Relaxed point defects in Bi4GeS7 (P-3m1)

Each is one defect in a periodic cell, named by the atoms that it adds and removes. Nearby atoms may have rearranged, and its site needn't be the most stable one. Unless it was free, the lattice is the bulk crystal's, which may come from another functional.

P in place of one S atom (Bi28Ge7PS48, charge -1), relaxed in r2SCAN+rVV10:
84
Lattice="7.9677 6.9002 0 9.9596 -3.4501 0 1.9919 3.4501 -21.8948" pbc="T T T"
Ge 9.99 3.455 -21.882
Ge 7.991 6.952 -21.886
Ge 11.962 0.007 -21.792
S 10.065 1.175 -20.363
S 3.943 4.488 -20.374
S 7.975 4.593 -20.41
S 11.934 4.584 -20.396
S 15.935 4.596 -20.399
S 13.935 8.034 -20.405
S 9.864 8.103 -20.37
Bi 3.983 2.282 -18.532
Bi 7.968 2.295 -18.545
Bi 11.962 2.283 -18.536
Bi 5.981 5.746 -18.543
Bi 9.962 5.734 -18.541
Bi 13.945 5.742 -18.491
Bi 17.929 5.752 -18.529
S 11.953 -0.028 -17.054
S 5.982 3.424 -17.074
S 9.95 3.431 -17.073
S 7.951 6.867 -17.074
S 13.995 3.44 -17.05
S 11.936 6.841 -17.044
S 15.899 6.921 -17.047
S 5.967 1.165 -14.276
S 9.957 1.164 -14.277
S 13.945 1.162 -14.278
S 7.966 4.612 -14.279
S 11.95 4.607 -14.276
S 15.936 4.618 -14.274
S 9.954 8.06 -14.277
Bi 3.979 2.302 -12.82
Bi 7.962 2.302 -12.824
Bi 11.95 2.3 -12.823
Bi 5.976 5.754 -12.824
Bi 9.957 5.752 -12.823
Bi 13.94 5.755 -12.823
Bi 17.925 5.753 -12.82
S 7.965 -0.001 -10.947
S 11.951 -0.001 -10.945
S 9.956 3.445 -10.949
S 5.974 3.451 -10.947
S 13.942 3.451 -10.948
S 7.967 6.899 -10.944
S 11.948 6.899 -10.946
Bi 1.993 1.147 -9.068
Bi 5.975 1.145 -9.07
Bi 9.96 1.143 -9.071
Bi 13.942 1.145 -9.07
Bi 7.969 4.594 -9.067
Bi 11.949 4.595 -9.072
Bi 15.934 4.595 -9.069
S 9.956 -1.167 -7.615
S 3.984 2.289 -7.615
S 7.969 2.28 -7.618
S 11.95 2.286 -7.615
S 5.976 5.733 -7.617
S 9.959 5.738 -7.615
S 13.937 5.734 -7.618
S 7.915 -0.003 -4.838
S 11.931 0.018 -4.842
S 3.974 0.067 -4.834
S 6.015 3.454 -4.84
S 9.944 3.49 -4.844
S 13.958 3.47 -4.844
S 7.952 6.923 -4.829
Bi 1.992 1.167 -3.366
Bi 5.97 1.162 -3.383
Bi 9.98 1.179 -3.359
Bi 13.912 1.18 -3.366
Bi 7.954 4.607 -3.374
Bi 11.949 4.584 -3.362
Bi 15.93 4.624 -3.371
S 5.953 -1.158 -1.491
S 9.963 -1.086 -1.5
S 3.94 2.327 -1.494
S 7.992 2.327 -1.486
P 11.952 2.306 -1.48
S 15.879 2.278 -1.495
S 10.015 5.741 -1.494
Ge 11.968 0.122 -0.111
Ge 10.093 3.388 -0.102
Ge 13.825 3.372 -0.107
Ge 3.966 -0.022 -0.008

P in place of one S atom (Bi28Ge7PS48, charge +1), loosely relaxed in r2SCAN+rVV10:
84
Lattice="7.9677 6.9002 0 9.9596 -3.4501 0 1.9919 3.4501 -21.8948" pbc="T T T"
Ge 11.94 0.002 -21.882
Ge 12.027 6.741 -21.885
Ge 7.922 6.918 -21.866
S 10.123 7.935 -20.551
S 13.719 7.907 -20.551
S 11.971 4.79 -20.516
S 10.108 1.143 -20.395
S 4.007 4.482 -20.376
S 7.977 4.605 -20.422
S 16.021 4.572 -20.372
Bi 7.986 2.284 -18.578
Bi 17.919 5.737 -18.558
Bi 11.971 2.241 -18.531
Bi 4.02 2.274 -18.509
Bi 5.982 5.738 -18.53
Bi 13.955 5.707 -18.453
Bi 9.952 5.753 -18.504
S 11.987 0.051 -17.088
S 6.055 3.375 -17.089
S 9.897 3.356 -17.127
S 7.99 6.893 -17.076
S 16.02 6.873 -17.092
S 13.985 3.419 -17.046
S 11.97 6.833 -17.033
S 5.983 1.151 -14.284
S 9.968 1.159 -14.277
S 13.959 1.154 -14.282
S 7.973 4.607 -14.287
S 11.948 4.595 -14.287
S 15.944 4.613 -14.282
S 9.967 8.07 -14.286
Bi 3.99 2.302 -12.825
Bi 7.971 2.302 -12.826
Bi 11.956 2.3 -12.825
Bi 13.946 5.75 -12.829
Bi 5.981 5.754 -12.829
Bi 9.961 5.752 -12.834
Bi 17.93 5.754 -12.821
S 7.969 0 -10.952
S 9.965 3.448 -10.953
S 11.954 6.9 -10.95
S 11.954 0.002 -10.942
S 13.953 3.449 -10.949
S 5.983 3.452 -10.947
S 7.978 6.903 -10.949
Bi 5.98 1.149 -9.075
Bi 9.96 1.148 -9.066
Bi 13.95 1.147 -9.075
Bi 1.996 1.15 -9.07
Bi 7.975 4.602 -9.074
Bi 11.959 4.6 -9.081
Bi 15.942 4.599 -9.072
S 9.961 -1.154 -7.608
S 3.992 2.294 -7.619
S 7.962 2.302 -7.611
S 11.954 2.292 -7.619
S 5.984 5.743 -7.619
S 9.973 5.746 -7.619
S 13.945 5.739 -7.62
S 7.894 0.037 -4.855
S 9.934 3.493 -4.851
S 13.951 3.453 -4.854
S 11.957 0.013 -4.844
S 4.013 0.071 -4.827
S 5.942 3.502 -4.821
S 7.983 6.918 -4.84
Bi 1.97 1.171 -3.387
Bi 5.93 1.154 -3.394
Bi 9.938 1.182 -3.423
Bi 13.934 1.172 -3.429
Bi 11.906 4.581 -3.4
Bi 15.906 4.622 -3.406
Bi 7.952 4.66 -3.352
S 6.017 -1.16 -1.494
S 9.984 -1.092 -1.495
S 3.937 2.319 -1.47
S 15.905 2.334 -1.499
S 9.988 5.708 -1.487
S 8.136 2.373 -1.395
P 11.814 2.383 -1.355
Ge 7.878 -0.06 -0.054
Ge 11.845 0.106 -0.121
Ge 13.778 3.405 -0.089
Ge 3.875 0.099 -0.03

P in place of one S atom (Bi28Ge7PS48, atomic moments summing to 0.6 μB), loosely relaxed in r2SCAN+rVV10:
84
Lattice="7.9677 6.9002 0 9.9596 -3.4501 0 1.9919 3.4501 -21.8948" pbc="T T T"
Ge 12.143 6.593 -21.885
Ge 19.735 6.851 -21.762
Ge 7.909 6.969 -21.741
S 13.844 7.904 -20.475
S 3.981 4.486 -20.371
S 8.061 4.703 -20.404
S 12.017 4.667 -20.448
S 9.836 8.091 -20.353
S 10.104 1.071 -20.331
S 16.066 4.615 -20.337
Bi 7.932 2.269 -18.564
Bi 11.959 2.224 -18.505
Bi 3.987 2.262 -18.513
Bi 5.947 5.748 -18.535
Bi 9.92 5.737 -18.511
Bi 17.903 5.738 -18.488
Bi 13.925 5.743 -18.401
S 6.021 3.397 -17.092
S 9.906 3.363 -17.118
S 12.044 0.011 -17.029
S 13.997 3.406 -17.015
S 7.966 6.828 -17.046
S 11.97 6.854 -16.989
S 15.9 6.982 -17.02
S 5.987 1.175 -14.281
S 9.981 1.171 -14.289
S 13.972 1.169 -14.285
S 7.984 4.617 -14.29
S 11.966 4.607 -14.294
S 15.957 4.632 -14.29
S 9.976 8.071 -14.295
Bi 3.998 2.309 -12.834
Bi 7.983 2.307 -12.836
Bi 11.968 2.305 -12.834
Bi 5.994 5.761 -12.838
Bi 9.975 5.756 -12.843
Bi 13.956 5.76 -12.838
Bi 17.945 5.759 -12.835
S 7.984 -0.002 -10.967
S 11.969 0.005 -10.955
S 9.98 3.449 -10.967
S 5.995 3.457 -10.963
S 13.963 3.454 -10.963
S 7.996 6.906 -10.963
S 11.968 6.904 -10.963
Bi 2.011 1.15 -9.078
Bi 5.997 1.146 -9.082
Bi 9.979 1.145 -9.077
Bi 13.963 1.147 -9.08
Bi 7.989 4.596 -9.08
Bi 11.966 4.6 -9.085
Bi 15.954 4.592 -9.083
S 9.975 -1.168 -7.626
S 4.015 2.286 -7.632
S 7.986 2.287 -7.63
S 11.967 2.292 -7.633
S 5.997 5.73 -7.635
S 9.98 5.74 -7.632
S 13.963 5.73 -7.638
S 4.015 0.034 -4.876
S 7.912 0.034 -4.875
S 11.992 0.079 -4.923
S 9.93 3.548 -4.853
S 13.981 3.468 -4.865
S 6.011 3.495 -4.816
S 7.934 6.863 -4.844
Bi 9.942 1.175 -3.455
Bi 5.944 1.139 -3.382
Bi 1.98 1.171 -3.431
Bi 13.893 1.17 -3.43
Bi 11.898 4.614 -3.406
Bi 15.893 4.603 -3.399
Bi 7.916 4.646 -3.334
S 10.067 5.865 -1.585
S 6.037 -1.138 -1.496
S 10.049 -1.039 -1.546
S 8.051 2.211 -1.48
S 3.883 2.28 -1.511
S 15.911 2.362 -1.495
P 11.952 2.277 -1.449
Ge 11.811 0.008 -0.208
Ge 3.713 0.054 -0.086
Ge 7.81 0.087 -0.098
Ge 13.765 3.385 -0.053

Pb in place of one Bi atom (Bi27Ge7PbS49, charge -1), relaxed in r2SCAN+rVV10:
84
Lattice="7.9677 6.9002 0 9.9596 -3.4501 0 1.9919 3.4501 -21.8948" pbc="T T T"
Ge 8.035 6.894 -21.854
Ge 5.908 3.488 -21.81
Ge 12.01 6.733 -21.843
Ge 16 6.981 -21.805
S 13.971 8.022 -20.451
S 9.812 1.092 -20.425
S 4.116 4.508 -20.428
S 7.965 4.588 -20.431
S 15.949 4.566 -20.437
S 11.994 4.69 -20.417
S 9.918 8.005 -20.437
Bi 3.987 2.265 -18.495
Bi 7.98 2.28 -18.487
Pb 11.967 2.268 -18.505
Bi 5.96 5.745 -18.5
Bi 9.961 5.699 -18.495
Bi 13.973 5.713 -18.492
Bi 17.972 5.721 -18.491
S 11.978 -0.139 -17.024
S 5.922 3.419 -17.041
S 9.889 3.459 -17.021
S 14.022 3.469 -17.028
S 11.974 6.833 -17.046
S 7.977 6.867 -17.044
S 15.975 6.893 -17.035
S 5.961 1.183 -14.278
S 9.954 1.185 -14.278
S 13.928 1.186 -14.279
S 7.945 4.638 -14.272
S 11.939 4.629 -14.274
S 15.934 4.639 -14.272
S 9.949 8.071 -14.269
Bi 3.968 2.325 -12.824
Bi 7.953 2.326 -12.827
Bi 11.94 2.322 -12.821
Bi 5.96 5.778 -12.821
Bi 9.944 5.774 -12.821
Bi 13.933 5.775 -12.826
Bi 17.917 5.775 -12.82
S 5.967 3.469 -10.951
S 7.957 0.021 -10.949
S 11.942 0.018 -10.944
S 9.941 3.466 -10.945
S 13.933 3.472 -10.945
S 7.956 6.918 -10.949
S 11.94 6.919 -10.95
Bi 1.98 1.167 -9.074
Bi 5.965 1.165 -9.074
Bi 9.952 1.165 -9.075
Bi 13.931 1.164 -9.076
Bi 7.954 4.621 -9.072
Bi 11.94 4.615 -9.079
Bi 15.927 4.616 -9.075
S 9.95 -1.145 -7.615
S 3.974 2.3 -7.62
S 7.959 2.307 -7.619
S 11.943 2.304 -7.626
S 5.957 5.758 -7.618
S 9.951 5.753 -7.625
S 13.93 5.752 -7.626
S 7.934 0.014 -4.867
S 11.986 0.032 -4.859
S 5.966 3.462 -4.855
S 7.989 6.884 -4.872
S 3.991 -0.034 -4.836
S 10.017 3.465 -4.835
S 13.901 3.469 -4.838
Bi 1.991 1.132 -3.379
Bi 5.994 1.136 -3.387
Bi 9.984 1.131 -3.381
Bi 13.948 1.133 -3.39
Bi 7.976 4.612 -3.39
Bi 11.96 4.586 -3.377
Bi 15.951 4.607 -3.389
S 9.945 -1.176 -1.546
S 6.11 -1.14 -1.534
S 7.97 2.248 -1.517
S 11.885 2.202 -1.524
S 3.939 2.327 -1.521
S 16.032 2.308 -1.525
S 9.887 5.825 -1.534
Ge 7.917 -0.033 -0.078
Ge 12.054 0.023 -0.051
Ge 7.999 6.801 -0.108

Pb in place of one Bi atom (Bi27Ge7PbS49, charge +1), loosely relaxed in r2SCAN+rVV10:
84
Lattice="7.9677 6.9002 0 9.9596 -3.4501 0 1.9919 3.4501 -21.8948" pbc="T T T"
Ge 5.914 3.611 -21.886
Ge 16.042 6.877 -21.871
Ge 7.891 6.968 -21.826
S 9.73 0.915 -20.462
S 4.22 4.545 -20.505
S 15.954 4.554 -20.519
S 12.074 4.767 -20.413
S 9.853 7.962 -20.417
S 7.739 4.721 -20.251
S 14.196 8.041 -20.221
Pb 11.919 2.084 -18.982
Bi 3.965 2.303 -18.596
Bi 7.959 2.114 -18.504
Bi 6.036 5.643 -18.494
Bi 10.076 5.725 -18.523
Bi 13.869 5.731 -18.476
Bi 17.958 5.641 -18.443
S 11.978 -0.082 -17.149
S 5.935 3.362 -17.105
S 11.964 6.961 -17.096
S 8.041 6.758 -17.042
S 15.944 6.854 -16.993
S 10.881 3.582 -16.875
S 12.958 3.564 -16.872
S 15.886 4.64 -14.251
S 5.965 1.195 -14.227
S 9.971 1.214 -14.239
S 13.926 1.221 -14.241
S 7.999 4.633 -14.234
S 9.947 8.094 -14.223
S 11.938 4.737 -14.062
Bi 7.964 2.346 -12.786
Bi 3.98 2.351 -12.792
Bi 5.963 5.79 -12.806
Bi 17.911 5.801 -12.807
Bi 11.942 2.341 -12.732
Bi 9.919 5.825 -12.692
Bi 13.963 5.823 -12.7
S 7.996 0.048 -10.864
S 11.927 0.032 -10.918
S 5.976 3.483 -10.916
S 9.942 3.478 -10.888
S 13.959 3.472 -10.904
S 7.916 6.967 -10.873
S 11.95 6.968 -10.884
Bi 1.974 1.187 -9.027
Bi 5.979 1.19 -9.028
Bi 9.955 1.18 -9.02
Bi 13.944 1.176 -9.042
Bi 7.951 4.635 -9.029
Bi 11.949 4.635 -9.034
Bi 15.931 4.641 -9.014
S 9.954 -1.128 -7.55
S 3.977 2.311 -7.585
S 7.973 2.34 -7.563
S 11.969 2.327 -7.587
S 15.912 2.316 -7.57
S 9.959 5.768 -7.59
S 13.91 5.783 -7.575
S 3.988 -0.025 -4.857
S 7.885 -0.003 -4.937
S 12.017 -0.015 -4.927
S 5.965 3.45 -4.906
S 10.032 3.492 -4.866
S 13.861 3.461 -4.88
S 8.018 6.86 -4.927
Bi 1.988 1.1 -3.461
Bi 5.982 1.124 -3.469
Bi 9.986 1.105 -3.49
Bi 13.933 1.111 -3.495
Bi 7.992 4.597 -3.466
Bi 15.932 4.603 -3.5
Bi 11.955 4.556 -3.396
S 6.204 -1.135 -1.581
S 9.854 -1.15 -1.566
S 11.816 2.164 -1.605
S 9.85 5.814 -1.553
S 8.094 2.185 -1.523
S 3.93 2.314 -1.528
S 16.039 2.297 -1.52
Ge 8.02 -0.17 -0.296
Ge 7.967 6.655 -0.183
Ge 12.097 0.052 -0.099
Ge 9.906 3.141 -0.124

Pb in place of one Bi atom (Bi27Ge7PbS49, atomic moments summing to 0.7 μB), loosely relaxed in r2SCAN+rVV10:
84
Lattice="7.9677 6.9002 0 9.9596 -3.4501 0 1.9919 3.4501 -21.8948" pbc="T T T"
Ge 12.016 6.745 -21.85
Ge 5.918 3.492 -21.824
Ge 8.03 6.893 -21.841
Ge 15.992 6.981 -21.814
S 13.974 8.013 -20.451
S 9.811 1.093 -20.441
S 4.118 4.509 -20.437
S 7.972 4.579 -20.447
S 15.937 4.572 -20.45
S 11.989 4.698 -20.444
S 9.929 8.005 -20.443
Pb 11.958 2.287 -18.584
Bi 3.993 2.277 -18.499
Bi 7.985 2.285 -18.488
Bi 5.974 5.739 -18.507
Bi 9.964 5.709 -18.488
Bi 13.974 5.721 -18.485
Bi 17.963 5.727 -18.485
S 11.975 -0.052 -17.075
S 5.939 3.431 -17.051
S 9.944 3.428 -17.057
S 13.97 3.424 -17.074
S 11.965 6.852 -17.053
S 7.981 6.867 -17.045
S 15.972 6.891 -17.038
S 5.964 1.182 -14.277
S 9.953 1.183 -14.282
S 13.926 1.184 -14.278
S 7.953 4.628 -14.281
S 11.942 4.626 -14.283
S 15.923 4.631 -14.282
S 9.948 8.08 -14.278
Bi 3.971 2.325 -12.82
Bi 7.958 2.323 -12.82
Bi 11.936 2.324 -12.818
Bi 5.961 5.771 -12.823
Bi 9.947 5.767 -12.824
Bi 13.929 5.771 -12.822
Bi 17.913 5.777 -12.825
S 7.957 0.017 -10.951
S 7.959 6.918 -10.952
S 11.937 0.014 -10.947
S 5.965 3.467 -10.95
S 9.944 3.468 -10.948
S 13.936 3.464 -10.948
S 11.941 6.919 -10.949
Bi 1.982 1.163 -9.077
Bi 5.97 1.163 -9.076
Bi 9.949 1.167 -9.079
Bi 13.931 1.161 -9.076
Bi 7.959 4.615 -9.078
Bi 11.938 4.61 -9.086
Bi 15.924 4.616 -9.079
S 9.95 -1.145 -7.615
S 3.978 2.295 -7.614
S 7.961 2.308 -7.612
S 11.939 2.303 -7.623
S 9.953 5.75 -7.623
S 13.927 5.749 -7.623
S 5.96 5.756 -7.618
S 7.934 0.019 -4.864
S 7.99 6.864 -4.857
S 4.005 -0.061 -4.813
S 11.986 0.031 -4.848
S 5.971 3.478 -4.835
S 10.009 3.496 -4.815
S 13.882 3.454 -4.824
Bi 1.992 1.127 -3.379
Bi 5.999 1.135 -3.394
Bi 9.974 1.137 -3.389
Bi 13.942 1.129 -3.385
Bi 7.974 4.618 -3.363
Bi 11.96 4.578 -3.352
Bi 15.949 4.6 -3.396
S 9.944 -1.176 -1.538
S 6.117 -1.144 -1.507
S 7.997 2.249 -1.478
S 11.874 2.194 -1.475
S 3.924 2.306 -1.487
S 16.013 2.34 -1.498
S 9.89 5.829 -1.503
Ge 7.923 -0.034 -0.074
Ge 7.99 6.815 -0.099
Ge 12.043 0.007 -0.044
